Relaxed structures: Ni(111) on NaTaO3(001) (orthorhombic perovskite structure)

The metal film is strained to fit the substrate, and the learned potential PET-MAD placed it. DFT then relaxed the substrate's upper half and the film's two nearest planes, with the rest of the film rigid.

The substrate's slab alone (24 Na, 72 O and 24 Ta atoms), relaxed in r2SCAN+rVV10:
120
Lattice="0 7.7425 0 -16.5114 0 0 0 0 28.7067" pbc="T T F"
O -14.841 0.068 5.5
O -9.337 0.068 5.5
O -3.833 0.068 5.5
O -14.841 3.806 5.5
O -9.337 3.806 5.5
O -3.833 3.806 5.5
Na -13.627 5.808 6.002
Na -8.124 5.808 6.002
Na -2.62 5.808 6.002
O -11.215 5.808 6.092
O -5.712 5.808 6.092
O -0.208 5.808 6.092
Na -13.63 1.936 6.284
Na -8.126 1.936 6.284
Na -2.622 1.936 6.284
O -11.237 1.937 6.453
O -5.733 1.937 6.453
O -0.23 1.937 6.453
Ta -16.292 3.908 6.546
Ta -10.788 3.908 6.546
Ta -5.284 3.908 6.546
Ta -16.292 7.707 6.546
Ta -10.788 7.707 6.546
Ta -5.285 7.707 6.546
O -12.699 4.049 7.518
O -7.195 4.049 7.518
O -1.692 4.049 7.518
O -12.699 7.566 7.518
O -7.195 7.566 7.518
O -1.692 7.566 7.518
O -15.465 4.083 8.182
O -9.961 4.083 8.182
O -4.457 4.083 8.182
O -15.465 7.533 8.182
O -9.961 7.533 8.182
O -4.457 7.533 8.182
O -13.899 1.936 8.829
O -8.395 1.936 8.829
O -2.891 1.936 8.829
Ta -13.615 0.017 9.145
Ta -8.111 0.017 9.145
Ta -2.607 0.017 9.145
Ta -13.614 3.856 9.145
Ta -8.111 3.856 9.145
Ta -2.607 3.856 9.145
Na -16.257 1.936 9.333
Na -10.753 1.936 9.333
Na -5.249 1.936 9.333
Na -11.016 5.808 9.321
Na -5.513 5.808 9.321
Na -0.009 5.808 9.321
O -13.703 5.807 9.508
O -8.199 5.807 9.508
O -2.695 5.807 9.508
O -12.169 0.29 10.346
O -6.666 0.29 10.346
O -1.162 0.29 10.346
O -12.169 3.581 10.346
O -6.666 3.581 10.346
O -1.162 3.581 10.346
O -14.902 0.236 10.83
O -9.398 0.236 10.83
O -3.895 0.236 10.83
O -14.902 3.636 10.83
O -9.398 3.636 10.83
O -3.894 3.636 10.83
O -16.507 5.807 11.639
O -11.004 5.807 11.639
O -5.5 5.807 11.639
Na -13.511 1.935 11.806
Na -8.008 1.935 11.806
Na -2.504 1.935 11.806
Na -13.754 5.806 11.805
Na -8.25 5.806 11.805
Na -2.746 5.806 11.805
Ta -16.377 0.009 12.004
Ta -10.873 0.009 12.004
Ta -5.369 0.009 12.004
Ta -16.377 3.861 12.004
Ta -10.873 3.861 12.004
Ta -5.369 3.861 12.004
O -11.14 1.935 12.288
O -5.636 1.935 12.288
O -0.132 1.935 12.288
O -12.732 4.06 12.96
O -7.229 4.06 12.96
O -1.725 4.06 12.96
O -12.732 7.552 12.96
O -7.229 7.552 12.96
O -1.725 7.553 12.96
O -15.481 4.051 13.641
O -9.977 4.051 13.641
O -4.473 4.051 13.641
O -15.48 7.561 13.641
O -9.977 7.561 13.641
O -4.473 7.561 13.641
Ta -13.562 3.904 14.597
Ta -8.059 3.904 14.597
Ta -2.555 3.904 14.597
Ta -13.562 7.708 14.597
Ta -8.059 7.708 14.597
Ta -2.555 7.708 14.597
O -14.017 1.935 14.695
O -8.513 1.935 14.695
O -3.009 1.935 14.695
Na -16.405 1.935 14.867
Na -10.901 1.935 14.867
Na -5.397 1.935 14.867
O -13.981 5.806 15.042
O -8.478 5.806 15.042
O -2.974 5.806 15.042
Na -16.404 5.806 15.151
Na -10.9 5.806 15.151
Na -5.396 5.806 15.151
O -12.116 0.067 15.649
O -6.613 0.067 15.649
O -1.109 0.067 15.649
O -12.116 3.802 15.649
O -6.613 3.802 15.649
O -1.109 3.802 15.649

The strained film alone (96 Ni atoms), relaxed in r2SCAN+rVV10:
96
Lattice="0 7.7425 0 -16.5114 0 0 0 0 28.7067" pbc="T T F"
Ni -16.228 0.341 17.976
Ni -12.1 0.341 17.976
Ni -7.972 0.341 17.976
Ni -3.844 0.341 17.976
Ni -14.164 1.631 17.976
Ni -10.036 1.631 17.976
Ni -5.908 1.631 17.976
Ni -1.78 1.631 17.976
Ni -16.228 2.922 17.976
Ni -12.1 2.922 17.976
Ni -7.972 2.922 17.976
Ni -3.844 2.922 17.976
Ni -14.164 4.212 17.976
Ni -10.036 4.212 17.976
Ni -5.908 4.212 17.976
Ni -1.78 4.212 17.976
Ni -16.228 5.502 17.976
Ni -12.1 5.502 17.976
Ni -7.972 5.502 17.976
Ni -3.844 5.502 17.976
Ni -14.164 6.793 17.976
Ni -10.036 6.793 17.976
Ni -5.908 6.793 17.976
Ni -1.78 6.793 17.976
Ni -14.803 0.34 19.941
Ni -10.675 0.34 19.941
Ni -6.548 0.34 19.941
Ni -2.42 0.34 19.941
Ni -12.739 1.63 19.941
Ni -8.611 1.63 19.941
Ni -4.484 1.63 19.941
Ni -0.356 1.63 19.941
Ni -14.803 2.921 19.941
Ni -10.675 2.921 19.941
Ni -6.548 2.921 19.941
Ni -2.42 2.921 19.941
Ni -12.739 4.211 19.941
Ni -8.611 4.211 19.941
Ni -4.484 4.211 19.941
Ni -0.356 4.211 19.941
Ni -14.803 5.501 19.941
Ni -10.675 5.501 19.941
Ni -6.548 5.501 19.941
Ni -2.42 5.501 19.941
Ni -12.739 6.792 19.941
Ni -8.611 6.792 19.941
Ni -4.484 6.792 19.941
Ni -0.356 6.792 19.941
Ni -13.375 0.338 21.913
Ni -9.248 0.338 21.913
Ni -5.12 0.338 21.913
Ni -0.992 0.338 21.913
Ni -15.439 1.628 21.913
Ni -11.312 1.628 21.913
Ni -7.184 1.628 21.913
Ni -3.056 1.628 21.913
Ni -13.375 2.919 21.913
Ni -9.248 2.919 21.913
Ni -5.12 2.919 21.913
Ni -0.992 2.919 21.913
Ni -15.439 4.209 21.913
Ni -11.312 4.209 21.913
Ni -7.184 4.209 21.913
Ni -3.056 4.209 21.913
Ni -13.375 5.499 21.913
Ni -9.248 5.499 21.913
Ni -5.12 5.499 21.913
Ni -0.992 5.499 21.913
Ni -15.439 6.79 21.913
Ni -11.312 6.79 21.913
Ni -7.184 6.79 21.913
Ni -3.056 6.79 21.913
Ni -16.127 0.338 23.915
Ni -11.999 0.338 23.915
Ni -7.872 0.338 23.915
Ni -3.744 0.338 23.915
Ni -14.063 1.628 23.915
Ni -9.936 1.628 23.915
Ni -5.808 1.628 23.915
Ni -1.68 1.628 23.915
Ni -16.127 2.919 23.915
Ni -11.999 2.919 23.915
Ni -7.872 2.919 23.915
Ni -3.744 2.919 23.915
Ni -14.063 4.209 23.915
Ni -9.936 4.209 23.915
Ni -5.808 4.209 23.915
Ni -1.68 4.209 23.915
Ni -16.127 5.499 23.915
Ni -11.999 5.499 23.915
Ni -7.872 5.499 23.915
Ni -3.744 5.499 23.915
Ni -14.063 6.79 23.915
Ni -9.936 6.79 23.915
Ni -5.808 6.79 23.915
Ni -1.68 6.79 23.915
